Relaxed point defects in Y5GeTe5 (C2/m)

Each is one defect in a periodic cell, named by the atoms that it adds and removes. Nearby atoms may have rearranged, and its site needn't be the most stable one. Unless it was free, the lattice is the bulk crystal's, which may come from another functional.

One Te vacancy (Ge6Te29Y30), relaxed in r2SCAN+rVV10:
65
Lattice="13.6296 0 -0.0014 9.5576 9.1356 -8.1264 -9.5576 9.1356 8.1264" pbc="T T T"
Y 9.566 9.136 -8.122
Ge 16.333 9.136 -8.112
Y 13.75 9.136 -6.825
Te 20.469 9.136 -6.714
Y 17.613 9.136 -5.538
Te 17.792 6.091 -5.398
Te 17.792 12.18 -5.398
Te 8.203 6.167 -4.075
Te 14.975 9.136 -4.072
Te 8.203 12.104 -4.075
Te 12.205 6.114 -2.75
Te 12.205 12.158 -2.75
Te 5.394 9.136 -2.737
Y 12.368 3.053 -2.598
Y 5.563 6.091 -2.587
Y 12.382 9.136 -2.554
Y 5.563 12.18 -2.587
Y 12.368 15.218 -2.598
Te 9.527 3.047 -1.425
Te 2.721 6.086 -1.419
Te 9.538 9.136 -1.427
Te 2.721 12.185 -1.419
Te 9.527 15.224 -1.425
Y 2.572 3.038 -1.295
Y 9.389 6.091 -1.298
Y 2.572 9.136 -1.305
Y 9.389 12.181 -1.298
Y 2.572 15.234 -1.295
Ge -0.001 3.028 0.002
Y 6.808 3.049 0.001
Ge 6.814 6.092 -0.002
Y 13.632 6.09 -0.008
Y 6.809 9.136 -0.003
Ge 13.628 9.136 -0.009
Ge 6.814 12.179 -0.002
Y 13.632 12.181 -0.008
Ge -0.001 15.243 0.002
Y 6.808 15.223 0.001
Y 11.059 3.045 1.288
Y 4.232 6.083 1.302
Y 11.058 9.136 1.305
Y 4.232 12.189 1.302
Y 11.059 15.226 1.288
Te 4.093 3.035 1.417
Te 10.914 6.088 1.417
Te 4.096 9.136 1.412
Te 10.914 12.184 1.417
Te 4.093 15.236 1.417
Y 1.262 3.018 2.578
Y 8.069 6.089 2.583
Y 1.266 9.136 2.591
Y 8.069 12.182 2.583
Y 1.262 15.253 2.578
Te 1.408 6.058 2.727
Te 8.228 9.136 2.725
Te 1.408 12.213 2.727
Te 5.443 6.088 4.063
Te -1.369 9.136 4.063
Te 5.443 12.183 4.063
Te -4.154 6.088 5.391
Te 2.656 9.136 5.418
Te -4.154 12.184 5.391
Y -4.006 9.136 5.535
Te -6.844 9.136 6.701
Y -0.191 9.136 6.833
